Relaxed structures: Pnnm FeAs2(101) on Pm-3m BaZrO3(100)

1 cell of FeAs2(101) on 2 of BaZrO3(100), with [10-1] along [011]; the film is strained by −0.3% and −0.7% in the plane and +0.2% along its normal. The learned potential PET-MAD placed the film on the substrate, for up to three pairs of terminations. DFT then relaxed up to 6 Å on each side of the interface, with the rest of the substrate held and the rest of the film rigid, and the same atoms of each slab alone.

The interface (36 As, 10 Ba, 18 Fe, 30 O and 10 Zr atoms), relaxed in r2SCAN+rVV10:
104
Lattice="4.1947 4.1947 0 -4.1947 4.1947 0 0 0 56" pbc="T T F"
O 2.089 2.092 7.191
O 2.089 6.287 7.191
Ba -4.188 4.197 7.341
Ba 0.007 4.197 7.341
Zr -2.097 2.097 9.232
Zr -2.097 6.291 9.232
O -0.001 2.091 9.258
O -2.1 4.192 9.258
O 2.095 4.192 9.258
O -0.001 6.285 9.258
Ba -4.195 4.194 11.406
Ba 0 4.194 11.406
O -2.098 6.291 11.383
O 2.097 6.29 11.383
Zr -2.097 2.097 13.473
O 0 2.097 13.473
Zr 2.097 2.097 13.473
O -2.097 4.195 13.473
O 2.097 4.195 13.473
O 0 6.292 13.473
Ba 0 0 15.57
O -2.097 2.097 15.57
O 2.097 2.097 15.57
Ba 0 4.195 15.57
Zr -2.097 2.097 17.667
O 0 2.097 17.667
Zr 2.097 2.097 17.667
O -2.097 4.195 17.667
O 2.097 4.195 17.667
O 0 6.292 17.667
Ba 0 0 19.765
O -2.097 2.097 19.765
O 2.097 2.097 19.765
Ba 0 4.195 19.765
O 0 2.046 21.843
Zr 2.092 2.103 21.847
O 2.054 4.193 21.776
O -2.05 4.193 21.912
O 0 6.331 21.874
Zr 2.099 6.283 21.868
O 2.072 2.249 23.949
Ba 4.158 4.189 23.909
Ba 0.015 4.205 23.964
O 2.131 6.145 23.975
O -2.208 4.192 25.638
O 0.041 6.061 25.971
Zr -2.12 6.223 25.995
Zr -2.095 2.206 26.06
O 0.019 2.275 26.15
O 2.446 4.203 26.069
As 3.183 4.057 27.866
Fe -0.048 6.156 27.979
Fe -0.057 1.937 28.336
As -2.107 5.164 28.435
As 0.836 4.038 28.693
As -2.242 2.802 28.828
As -0.111 0.882 30.471
As -1.273 6.215 30.465
Fe 0.824 3.016 30.86
Fe 0.871 7.178 30.953
As -1.258 3.917 31.386
As 1.775 5.083 31.355
As 0.873 1.863 32.98
As -0.284 7.211 32.978
Fe -2.377 3.959 33.43
Fe 1.815 3.958 33.431
As -1.435 1.861 33.88
As -0.277 4.911 33.883
As 1.837 2.827 35.498
As -3.515 3.981 35.497
Fe -1.413 4.923 35.949
Fe 2.779 4.923 35.949
As -0.47 2.825 36.398
As 0.687 5.876 36.402
As 2.802 3.791 38.017
As -2.55 4.945 38.015
Fe -0.451 1.692 38.468
Fe -0.449 5.887 38.468
As -2.543 2.645 38.92
As 0.494 3.789 38.917
As -0.429 0.561 40.535
As -1.586 5.91 40.534
Fe 0.513 2.657 40.986
Fe 0.515 6.852 40.986
As -1.579 3.61 41.439
As 1.458 4.753 41.436
As 0.536 1.525 43.054
As -0.622 6.874 43.052
Fe -2.715 3.621 43.505
Fe 1.478 3.621 43.505
As -0.615 4.574 43.957
As 2.423 5.718 43.954
As 1.532 2.504 45.589
As 0.362 7.87 45.591
Fe -1.758 4.594 45.997
Fe 2.452 4.577 45.998
As -0.8 2.498 46.434
As 0.357 5.538 46.436
As 2.561 3.523 48.298
As -2.813 4.705 48.305
Fe -0.767 1.456 48.448
Fe -0.683 5.569 48.45
As 0.142 3.506 48.88
As 1.364 6.479 48.884

The strained slab of Pnnm FeAs2(101) alone (36 As and 18 Fe atoms), relaxed in r2SCAN+rVV10:
54
Lattice="4.1947 4.1947 0 -4.1947 4.1947 0 0 0 34.56" pbc="T T F"
As 3.132 4.038 6.837
As -2.272 5.246 6.837
Fe -0.135 1.877 7.304
Fe -0.237 6.174 7.303
As -2.293 2.839 7.523
As 0.724 4.016 7.522
As -0.121 0.822 9.308
As -1.292 6.187 9.307
Fe 0.82 2.955 9.726
Fe 0.84 7.128 9.726
As -1.281 3.863 10.165
As 1.75 5.027 10.163
As 0.848 1.807 11.792
As -0.31 7.155 11.79
Fe -2.403 3.902 12.242
Fe 1.789 3.902 12.242
As -1.46 1.804 12.692
As -0.303 4.855 12.695
As 1.812 2.771 14.31
As -3.54 3.925 14.308
Fe -1.439 4.867 14.761
Fe 2.754 4.867 14.761
As -0.496 2.769 15.21
As 0.662 5.82 15.213
As 2.776 3.735 16.829
As -2.576 4.889 16.827
Fe -0.477 1.636 17.279
Fe -0.474 5.831 17.279
As -2.569 2.589 17.732
As 0.468 3.733 17.729
As -0.454 0.505 19.347
As -1.611 5.853 19.346
Fe 0.488 2.601 19.798
Fe 0.49 6.795 19.798
As 1.433 4.697 20.247
As -1.604 3.553 20.25
As 0.51 1.469 21.866
As -0.647 6.818 21.864
Fe -2.74 3.565 22.316
Fe 1.452 3.565 22.317
As -0.64 4.518 22.769
As 2.397 5.662 22.766
As 1.506 2.448 24.401
As 0.337 7.814 24.402
Fe -1.784 4.538 24.808
Fe 2.426 4.52 24.809
As -0.826 2.441 25.246
As 0.332 5.482 25.248
As 2.535 3.466 27.109
As -2.838 4.648 27.117
Fe -0.792 1.399 27.26
Fe -0.708 5.513 27.262
As 0.117 3.45 27.692
As 1.339 6.423 27.696

The interface (36 As, 10 Ba, 18 Fe, 30 O and 10 Zr atoms), relaxed in r2SCAN+rVV10:
104
Lattice="4.1947 4.1947 0 -4.1947 4.1947 0 0 0 56" pbc="T T F"
O 0.002 2.095 6.987
O -2.094 4.192 6.988
O 2.101 4.192 6.988
Zr -2.099 6.288 7.014
O 0.002 6.289 6.987
Zr 2.095 6.288 7.014
Ba -0.002 4.192 8.922
Ba 4.193 4.192 8.922
O -2.095 2.096 8.997
O -2.095 6.29 8.997
O 0.001 2.095 11.108
Zr 2.095 2.096 11.117
O -2.094 4.194 11.109
O 2.1 4.194 11.109
O 0.001 6.289 11.108
Zr 2.095 6.291 11.117
Ba 0 0 13.192
O -2.097 2.097 13.192
O 2.097 2.097 13.192
Ba 0 4.195 13.192
Zr -2.097 2.097 15.289
O 0 2.097 15.289
Zr 2.097 2.097 15.289
O -2.097 4.195 15.289
O 2.097 4.195 15.289
O 0 6.292 15.289
Ba 0 0 17.387
O -2.097 2.097 17.387
O 2.097 2.097 17.387
Ba 0 4.195 17.387
Zr -2.097 2.097 19.484
O 0 2.097 19.484
Zr 2.097 2.097 19.484
O -2.097 4.195 19.484
O 2.097 4.195 19.484
O 0 6.292 19.484
Ba -0.007 0.015 21.568
O 2.081 2.137 21.559
Ba 0.003 4.201 21.56
O 2.102 6.253 21.598
O -2.113 4.191 23.565
O 0.013 6.294 23.649
Zr -2.108 2.137 23.668
O -0.024 2.14 23.69
Zr 2.105 2.108 23.713
O 2.115 4.231 23.758
Ba 0.027 4.202 25.614
Ba -0.005 0.076 25.678
O -2.103 6.114 25.677
O -2.175 2.263 25.924
As -2.273 2.614 27.92
As -1.139 5.704 28.288
Fe -0.272 3.602 28.635
Fe -0.156 7.692 28.658
As 1.889 4.436 28.841
As 0.672 1.458 28.873
As -1.277 3.649 30.643
As -0.073 6.669 30.672
Fe -3.346 4.611 31.072
Fe 0.872 4.595 31.074
As -1.256 1.321 31.517
As 1.78 2.488 31.519
As -3.326 3.468 33.139
As -0.289 4.622 33.137
Fe -2.385 5.564 33.59
Fe 1.813 5.564 33.59
As -0.282 2.322 34.042
As 2.755 3.466 34.039
As -2.362 4.433 35.657
As 0.675 5.586 35.656
Fe -1.418 2.334 36.108
Fe -1.42 6.528 36.108
As 0.682 3.286 36.561
As 3.72 4.43 36.558
As -1.398 5.397 38.176
As 1.64 6.551 38.174
Fe -0.454 3.298 38.627
Fe -0.456 7.493 38.627
As 0.489 1.2 39.076
As 1.647 4.251 39.079
As -1.591 3.32 40.693
As -0.434 6.361 40.695
Fe -3.686 4.262 41.145
Fe 0.511 4.262 41.145
As 1.454 2.164 41.595
As 2.611 5.215 41.598
As -0.626 4.285 43.212
As 0.531 7.325 43.213
Fe -2.722 5.226 43.664
Fe 1.475 5.226 43.664
As -0.619 1.985 44.116
As 2.418 3.128 44.113
As -2.668 4.109 45.748
As 0.357 5.281 45.75
Fe -1.763 2.005 46.156
Fe -1.748 6.182 46.157
As 0.352 2.949 46.595
As 3.39 4.103 46.593
As -1.639 5.128 48.457
As 1.377 6.31 48.464
Fe -0.688 2.98 48.61
Fe -0.772 7.256 48.608
As 0.137 0.917 49.039
As 1.359 3.89 49.044
